Relaxed structures: amorphous Ta70Hf17Ti13 oxide

A learned potential made each cell by melting and quenching, and DFT then relaxed it at 0 K.

A cell of the glass, with its volume free (Hf5O68Ta20Ti4), relaxed in r2SCAN+rVV10:
97
Lattice="10.7664 0 0 0 10.7664 0 0 0 10.7664" pbc="T T T"
O 8.134 7.673 0.029
O 9.282 1.822 0.098
O 3.244 0.903 0.275
O 1.218 9.875 0.254
Ta 10.131 0.004 0.37
O 7.44 3.11 0.392
O 1.94 3.769 0.512
O 8.12 10.422 0.618
Ta 5.58 3.703 0.711
O 5.73 1.508 1.013
O 3.418 7.859 0.98
O 9.965 4.137 1.092
Hf 1.057 7.986 1.147
O 4.541 5.254 1.275
O 10.121 6.939 1.529
O 10.162 9.307 1.627
O 1.538 5.971 1.678
Ta 4.091 1.012 1.915
O 4.046 3.031 1.92
Ta 8.689 2.73 2.022
Hf 8.469 8.101 2.009
O 10.465 1.683 2.122
Ta 2.895 4.731 2.202
O 6.283 7.798 2.266
O 4.38 9.958 2.375
O 6.598 3.617 2.537
Ta 4.512 8.058 2.568
O 2.303 1.072 2.785
Hf 10.421 5.348 2.753
O 7.976 1.265 2.949
O 1.759 8.499 3.003
O 1.26 3.815 3.063
O 3.489 6.463 3.198
O 8.53 6.414 3.275
O 9.263 3.776 3.472
Ta 0.967 1.919 3.657
O 8.528 9.259 3.666
O 4.683 1.474 3.907
Ta 5.566 3.335 4.087
O 3.711 4.101 4.148
O 0.772 6.121 4.305
Ti 7.864 10.74 4.296
O 6.17 10.205 4.394
Ta 2.088 7.394 4.482
O 4.062 8.484 4.535
O 0.038 0.482 4.579
O 6.185 5.005 4.804
Ti 7.57 6.194 4.848
O 6.791 2.54 5.236
Ta 4.503 10.637 5.246
O 1.719 2.529 5.31
O 6.474 7.552 5.417
O 2.616 10.684 5.462
O 3.323 6.291 5.737
Hf 2.557 4.219 5.918
O 8.884 5.811 5.981
O 1.493 8.388 5.978
O 8.14 0.484 6.12
Ta 0.764 10.384 6.139
Ta 4.787 7.557 6.305
O 9.951 9.281 6.363
O 4.978 1.164 6.521
O 0.854 4.796 6.677
O 4.889 9.365 6.725
Ti 7.662 2.293 6.908
O 9.001 3.391 7.004
O 10.605 0.733 7.321
O 3.886 3.77 7.338
Ta 9.923 5.132 7.492
O 5.768 6.326 7.579
Ta 9.015 10.307 7.692
O 6.275 3.152 7.905
O 10.697 6.91 7.876
O 3.327 7.622 7.864
Ti 1.419 7.855 8.02
O 7.853 8.755 8.144
O 1.431 9.726 8.119
O 2.834 1.347 8.325
Ta 4.641 1.867 8.257
O 8.034 1.107 8.473
Ta 5.161 4.817 8.597
O 8.436 5.791 8.634
O 10.692 4.124 9.091
O 5.611 0.68 9.241
Ta 7.414 7.262 9.202
O 3.722 5.677 9.407
O 9.823 10.025 9.443
Ta 2.261 0.034 9.627
O 3.631 9.523 9.621
Ta 3.76 7.614 9.835
O 5.621 7.712 9.809
O 4.632 3.155 9.862
O 1.663 7.547 9.876
O 6.27 5.074 10.104
O 0.748 1.324 10.168
Hf 7.269 1.127 10.408
Ta 0.328 3.188 10.607

A cell of the glass, with its volume free (Hf5O73Ta22Ti4), relaxed in r2SCAN+rVV10:
104
Lattice="11.2515 0 0 0 11.2515 0 0 0 11.2515" pbc="T T T"
O 3.747 2.746 0.211
O 4.563 10.241 0.3
O 10.249 8.035 0.427
Ta 6.151 9.312 0.355
O 10.104 2.109 0.468
O 6.075 4.524 0.571
Ta 8.606 0.787 0.866
O 1.45 4.383 0.949
O 7.366 10.591 1.02
Ta 2.87 9.562 1.098
O 0.984 9.779 1.183
O 9.973 5.81 1.414
O 4.004 6.012 1.478
Hf 2.499 2.05 1.581
Hf 10.487 3.721 1.656
O 1.188 6.88 1.789
O 5.662 2.384 1.872
O 6.363 8.244 1.962
O 3.054 0.108 2.144
O 8.462 3.421 2.094
O 0.686 2.387 2.366
Ta 2.382 5.506 2.395
Ta 10.651 7.571 2.44
O 3.613 8.484 2.394
Ta 6.67 3.84 2.515
O 9.031 0.764 2.754
Ta 5.107 7.159 2.843
O 9.676 9.24 2.821
O 2.851 3.654 2.872
O 6.161 5.594 3.003
O 9.817 6.516 3.741
O 10.345 3.39 3.819
O 0.956 5.124 3.798
O 5.411 11.04 3.866
O 3.436 6.206 3.99
O 0.593 7.866 3.994
Ta 3.559 11.221 4.112
Hf 1.169 3.096 4.249
O 6.937 3.169 4.24
O 2.464 1.474 4.273
Hf 8.746 2.288 4.298
Ta 9.257 10.428 4.255
O 5.518 7.688 4.551
O 7.822 0.464 4.905
O 2.877 9.665 4.874
O 10.334 0.845 4.966
Ta 0.005 6.444 5.121
O 7.742 9.35 5.064
O 10.456 9.627 5.368
O 2.694 3.953 5.532
O 7.885 6.441 5.475
Ti 6.303 10.819 5.563
Ti 6.888 7.856 5.789
Ta 3.447 5.885 5.922
O 4.247 0.177 6.033
O 10.193 5.015 6.052
O 5.343 5.495 6.136
O 1.543 6.173 6.233
O 0.712 2.564 6.3
O 8.916 2.492 6.38
O 5.537 9.247 6.427
O 10.32 7.477 6.565
Ta 3.543 9.46 6.741
Ta 10.374 1.52 6.843
O 3.629 7.571 6.812
Ta 8.914 5.9 7.093
O 1.564 9.381 7.208
O 6.49 0.291 7.258
O 5.363 2.693 7.26
Ta 2.269 3.329 7.348
Ta 10.963 9.241 7.262
O 10.156 10.977 7.462
O 7.568 4.63 7.619
Ta 5.691 4.466 7.73
O 3.545 4.761 7.675
O 7.604 7.55 7.661
O 3.011 1.785 7.949
Ta 4.86 0.89 7.997
O 3.965 10.41 8.325
O 10.764 1.941 8.729
O 1.23 4.01 8.769
O 9.698 5.934 8.806
O 5.583 6.181 8.916
O 10.527 8.636 8.968
Ti 6.872 7.492 9.373
O 5.349 3.935 9.637
O 0.791 10.725 9.721
O 5.306 1.239 9.763
O 6.894 9.261 9.864
O 0.596 6.724 10.195
Ta 11.174 1.014 10.311
O 3.146 5.483 10.331
Ta 1.33 5.008 10.362
O 7.996 6.704 10.571
Hf 0.538 8.922 10.587
Ti 4.936 5.68 10.738
Ta 9.854 6.331 10.725
O 10.638 4.5 10.776
O 2.525 8.616 10.773
O 5.477 7.464 10.943
O 9.732 11.054 10.955
Ta 5.569 2.651 11.095
O 1.433 1.663 11.165
O 7.407 1.896 11.207

A cell of the glass, with its volume free (Hf5O68Ta20Ti4), relaxed in r2SCAN+rVV10:
97
Lattice="10.8207 0 0 0 10.8207 0 0 0 10.8207" pbc="T T T"
Ta 5.687 6.28 0.096
O 3.004 10.373 0.094
O 5.003 1.127 0.506
O 6.729 4.51 0.514
Ta 8.142 9.019 0.479
Ta 3.173 1.429 0.694
O 3.941 5.949 0.675
O 1.423 2.803 0.919
Ta 2.623 4.688 1.174
O 3.784 3.244 1.31
O 0.62 5.028 1.433
O 8.326 10.677 1.518
O 8.863 4.017 1.694
Hf 6.318 0.593 1.835
Ta 10.53 6.813 1.827
O 8.919 7.852 1.808
O 6.34 9.216 1.874
Ta 10.621 3.279 1.979
O 6.368 6.431 2.066
O 1.202 7.8 2.229
O 10.245 1.436 2.257
O 2.336 0.876 2.392
O 6.936 2.424 2.376
Ta 6.9 4.311 2.493
O 2.601 5.468 2.894
O 4.244 7.809 2.993
O 5.137 4.279 3.243
O 4.827 0.591 3.311
Ta 6.046 8.038 3.265
Ta 9.238 0.291 3.356
O 10.239 6.006 3.481
O 0.41 3.622 3.678
O 7.314 0.184 3.767
Hf 2.523 7.299 3.758
O 10.242 9.602 3.784
O 7.739 4.867 4.052
Ta 2.81 0.663 4.183
O 2.382 9.5 4.242
O 7.581 7.617 4.408
O 3.114 2.589 4.51
O 9.435 1.278 4.879
Ta 4.299 3.975 4.882
O 5.578 9.224 4.903
Hf 0.383 5.149 5.009
Ta 5.956 0.729 5.07
O 0.866 7.471 5.095
Ti 0.673 9.305 5.103
O 1.237 0.698 5.236
O 5.51 5.902 5.242
O 5.642 2.591 5.259
O 2.661 5.23 5.319
Ta 7.385 6.137 5.552
O 3.433 7.659 5.635
O 4.143 0.27 5.789
O 9.403 5.676 6.051
O 10.705 3.548 6.175
O 7.064 0.477 6.493
Ta 4.356 9.159 6.47
O 7.308 4.345 6.628
O 10.664 9.925 6.616
Hf 10.445 1.269 6.669
Ti 3.635 6.164 6.815
O 4.489 4.329 6.929
O 8.788 2.374 7.292
Ta 9.247 4.158 7.327
O 7.22 6.888 7.344
O 4.844 7.498 7.529
O 2.887 9.543 7.638
O 2.209 6.179 7.789
O 5.621 9.774 7.855
Ta 6.082 3.937 8.043
O 8.112 9.149 8.039
O 0.767 2.127 8.087
O 10.61 7.587 8.112
O 9.398 0.396 8.329
O 5.992 2.163 8.374
Ti 9.922 9.386 8.377
Hf 7.377 0.498 8.524
O 10.701 4.65 8.601
Ta 6.477 8.173 8.614
O 7.98 4.195 9
Ta 0.725 6.411 9.181
O 0.776 10.114 9.208
O 5.474 5.225 9.292
Ta 2.381 9.388 9.476
Ta 0.972 3.084 9.647
O 2.616 2.02 9.803
O 1.941 4.761 10.041
O 2.001 7.642 10.002
O 5.047 7.833 10.008
O 6.904 9.927 10.042
O 7.651 1.741 10.316
O 7.39 7.354 10.307
O 9.601 9.159 10.256
O 10.099 2.963 10.563
Ti 8.214 3.339 10.645
O 10.431 6.569 10.688

A cell of the glass, with its volume free (Hf5O73Ta22Ti4), relaxed in r2SCAN+rVV10:
104
Lattice="11.3554 0 0 0 11.3554 0 0 0 11.3554" pbc="T T T"
O 8.358 6.981 0.026
Ti 2.501 9.488 0.177
Ta 8.204 3.568 0.39
O 1.513 5.826 0.571
O 0.9 10.684 0.696
O 3.312 11.078 1.02
O 6.633 4.363 1.112
Ta 4.893 3.597 1.438
O 1.491 8.405 1.409
O 9.845 8.977 1.385
O 4.007 5.302 1.508
O 6.398 7.561 1.459
Ta 5.171 0.229 1.559
Hf 1.823 1.098 1.597
O 9.278 2.619 1.58
Ta 2.75 6.714 1.746
O 4.057 8.305 1.693
O 6.315 10.173 1.654
Ta 8.448 7.737 1.751
O 5.96 1.906 1.94
O 3.429 2.342 2.21
Ta 0.084 9.685 2.163
O 0.474 2.162 2.495
O 9.397 6.517 2.705
O 10.377 11.087 3.008
Hf 5.579 8.787 3.112
O 1.522 10.958 3.217
Ta 10.171 2.483 3.309
O 7.666 8.609 3.313
O 4.465 10.675 3.3
O 4.986 4.028 3.462
O 2.104 6.65 3.457
O 10.392 4.233 3.618
O 5.163 6.87 3.807
O 7.606 5.191 3.982
O 0.234 8.91 3.951
O 8.324 2.298 4.086
Ti 3.728 2.708 4.334
Ta 5.883 5.347 4.503
O 7.346 10.966 4.492
O 2.655 1.35 4.62
Ta 9.498 5.769 4.623
Ta 3.08 10.785 4.704
O 5.261 1.86 4.766
O 2.843 8.89 4.75
Ta 11.186 11.031 4.821
Ta 7.04 1.326 4.973
O 10.776 1.491 4.965
O 11.226 6.44 4.992
Ta 1.369 7.601 5.171
O 5.881 8.889 5.158
Hf 8.076 9.156 5.282
O 8.687 7.269 5.43
O 3.377 3.842 5.709
O 9.788 10.2 5.697
O 9.403 4.477 6.031
O 1.415 10.836 5.967
O 4.403 10.885 6.024
O 2.454 6.333 6.192
O 5.996 5.219 6.364
O 7.246 1.473 6.793
O 0.74 4.066 6.756
O 0.832 8.416 6.806
Ta 5.158 9.259 6.929
O 7.321 9.28 7.122
Ta 2.446 4.743 7.155
Ta 10.346 4.011 7.629
O 5.315 7.459 7.584
O 3.4 9.234 7.664
Hf 1.557 9.852 8.009
O 8.801 3.03 8.233
O 4.099 4.854 8.279
Ta 5.939 5.795 8.263
O 10.333 5.641 8.41
O 0.421 0.107 8.541
O 2.677 2.808 8.455
O 5.709 10.331 8.473
O 7.726 6.182 8.589
Ta 7.322 1.989 8.685
O 5.265 1.551 8.75
O 6.238 3.815 8.803
O 1.74 5.746 8.83
O 11.305 2.83 8.894
Hf 7.733 9.747 9.012
O 8.099 0.312 9.109
O 9.212 8.443 9.141
O 2.815 0.126 9.186
Ti 4.453 3.169 9.17
Ta 1.311 1.615 9.261
Ti 4.555 11.178 9.603
Ta 9.258 6.646 9.748
O 1.544 8.862 9.879
O 5.484 6.43 10.13
Ta 1.455 6.831 10.275
O 10.987 7.022 10.524
O 6.675 8.903 10.456
O 7.519 2.307 10.625
O 4.194 9.527 10.594
O 9.14 4.708 10.683
O 4.373 3.246 10.99
O 5.385 0.488 11.055
O 1.486 1.78 11.096
O 3.199 7.412 11.072
Ta 5.29 7.916 11.236

A cell of the glass, with its volume free (Hf5O68Ta20Ti4), relaxed in r2SCAN+rVV10:
97
Lattice="10.8095 0 0 0 10.8095 0 0 0 10.8095" pbc="T T T"
O 6.412 10.68 0.035
O 5.772 4.522 0.125
Ta 10.082 7.6 0.379
O 3.406 5.473 0.527
O 3.55 10.633 0.554
Ta 10.204 1.763 0.684
O 5.712 2.212 0.721
Hf 1.654 9.821 0.741
O 0.05 3.463 0.822
Ta 1.464 5.023 0.881
Ta 4.26 3.541 0.956
O 6.083 8.315 0.992
O 0.009 6.097 1.35
Ta 5.129 0.358 1.358
O 2.319 3.411 1.511
O 7.997 3.376 1.546
O 8.526 7.23 1.565
O 1.134 0.942 1.763
O 10.568 9.406 1.865
O 6.062 6.247 2.049
O 2.561 8.568 2.061
O 3.958 1.792 2.225
O 9.37 1.158 2.275
O 7.6 9.755 2.62
O 6.597 1.269 2.734
O 4.532 4.164 2.732
Ta 7.223 7.76 2.698
Ta 2.23 1.889 2.934
O 1.911 5.785 2.895
O 4.945 10.205 2.981
Ta 8.024 2.484 3.151
Ti 9.418 9.919 3.172
Ti 2.721 7.467 3.452
Hf 5.56 5.399 3.837
O 4.367 7.025 3.939
O 9.057 8.223 3.853
O 1.51 3.273 3.963
O 6.741 3.592 4.21
O 7.347 6.425 4.206
Ta 6.34 10.747 4.225
O 2.351 0.552 4.256
O 8.22 0.64 4.438
O 9.404 3.1 4.439
O 10.358 6.034 4.523
Ta 1.143 5.061 4.603
O 6.295 8.809 4.64
O 1.874 8.509 4.742
O 10.404 10.354 4.858
O 5.318 1.47 4.96
Ti 1.393 10.133 5.194
O 2.447 5.977 5.468
Ta 8.909 6.945 5.477
Ta 5.853 2.969 5.944
O 5.076 4.853 5.87
O 8.497 8.841 6.128
O 0.5 4.05 6.227
O 8.409 4.992 6.233
Ta 9.356 3.356 6.335
O 6.74 10.645 6.256
Hf 8.837 10.808 6.355
O 7.571 2.463 6.597
Ta 6.465 8.694 6.643
O 10.094 1.572 6.936
O 7.176 6.954 6.926
O 4.636 8.177 6.965
O 1.703 10.453 6.957
O 9.833 6.837 7.08
O 4.514 2.616 7.222
Ta 3.788 6.066 7.222
O 2.687 4.585 7.607
O 2.534 7.375 7.889
O 9.87 10.156 8.031
Ta 1.002 3.993 8.227
O 9.883 4.155 8.183
Hf 8.405 5.95 8.338
O 4.283 10.71 8.272
Ta 0.567 0.324 8.389
O 6.857 9.364 8.403
Ta 3.404 9.001 8.507
O 1.247 2.187 8.559
O 4.759 5.912 8.737
Ti 4.536 1.671 8.764
O 6.29 1.952 9.094
O 7.529 4.332 9.107
O 1.924 9.958 9.346
O 1.216 4.992 9.812
O 9.637 6.57 9.751
O 6.989 7.038 9.758
O 4.303 8.256 9.899
O 3.66 2.609 10.056
Ta 7.107 9.004 10.235
O 0.195 0.446 10.348
O 8.778 1.997 10.279
Ta 7.152 3.053 10.377
O 8.904 9.126 10.538
O 0.989 8.144 10.707
Hf 5.282 6.531 10.805

A cell of the glass, with its volume free (Hf5O71Ta22Ti3), relaxed in r2SCAN+rVV10:
101
Lattice="11.1451 0 0 0 11.1451 0 0 0 11.1451" pbc="T T T"
O 0.211 4.937 0.105
Ta 5.852 1.067 0.334
O 4.097 1.574 0.268
O 3.219 10.037 0.293
O 9.277 1.857 0.721
O 3.179 5.395 0.966
O 6.171 10.512 1.051
O 5.858 5.758 1.186
Ta 7.744 6.177 1.222
O 7.405 8.253 1.314
O 1.329 7.446 1.498
O 1.95 1.315 1.572
Ta 2.706 8.699 1.562
O 8.373 4.399 1.712
Hf 1.191 5.399 1.727
O 4.137 7.596 1.887
O 6.264 1.797 2.097
Ta 9.39 2.866 2.203
O 11.128 3.63 2.355
O 8.912 6.868 2.597
Hf 4.135 5.578 2.805
O 2.364 3.984 2.903
Ta 1.417 2.27 3.007
Ta 8.392 8.698 2.99
O 10.77 1.329 3.075
O 2.537 9.756 3.078
O 9.95 9.77 3.058
O 7.644 10.613 3.299
O 5.112 3.99 3.415
O 0.412 5.895 3.486
O 8.45 1.943 3.571
Ta 6.425 0.929 3.747
O 4.808 0.096 3.974
Ta 9.487 0.235 4.2
O 5.526 6.347 4.217
O 2.269 1.297 4.346
O 2.965 6.354 4.347
O 7.632 8.292 4.612
O 7.815 5.041 4.731
Ta 3.023 10.646 4.813
O 6.112 2.421 5.024
Ta 5.99 4.456 5.014
Ta 1.135 5.994 5.177
O 3.915 8.886 5.212
O 7.73 0.622 5.474
O 1.295 10.124 5.509
O 10.519 0.921 5.564
O 9.484 9.813 5.566
Ta 4.532 7.214 5.72
O 10.534 5.226 5.818
O 0.659 7.652 5.812
O 4.696 5.147 6.241
Ta 8.833 4.749 6.321
O 2.005 4.79 6.356
O 3.74 0.071 6.484
O 9.132 2.889 6.474
O 6.12 7.596 6.586
Hf 7.73 8.859 6.594
Ta 11.134 9.273 6.585
Ta 7.179 1.989 6.793
O 6.886 3.895 6.801
O 6.371 10.223 7.137
O 9.568 7.996 7.194
O 3.237 6.948 7.262
O 1.195 0.888 7.483
Hf 10.357 1.437 7.477
O 3.575 3.021 7.511
Ti 3.357 4.812 7.662
O 5.661 1.597 7.763
O 8.385 5.772 7.816
O 0.276 3.105 7.971
O 10.2 10.445 7.979
Ta 4.886 10.965 8.009
O 1.174 8.961 8.127
O 8.308 1.405 8.249
Ta 2.087 2.22 8.386
O 4.042 9.278 8.469
Ti 2.717 8.146 8.598
O 10.85 6.079 8.718
O 7.724 8.493 8.847
O 2.054 4.423 9.018
Ta 9.146 7.187 8.966
O 3.233 0.698 9.136
O 4.495 5.387 9.273
Ta 0.151 4.481 9.449
O 10.319 1.13 9.608
O 9.481 3.7 9.617
O 5.832 10.93 9.8
O 10.296 8.378 9.926
Ta 10.335 10.305 9.937
Ti 8.773 2.12 10.034
O 1.512 2.185 10.232
O 2.896 7.452 10.319
O 6.99 2.219 10.517
O 5.611 7.763 10.493
O 8.422 6.365 10.656
Hf 6.83 9.335 10.695
Ta 4.42 6.363 10.815
O 8.664 10.39 10.753
O 0.784 10.63 10.894
Ta 2.426 0.603 10.96
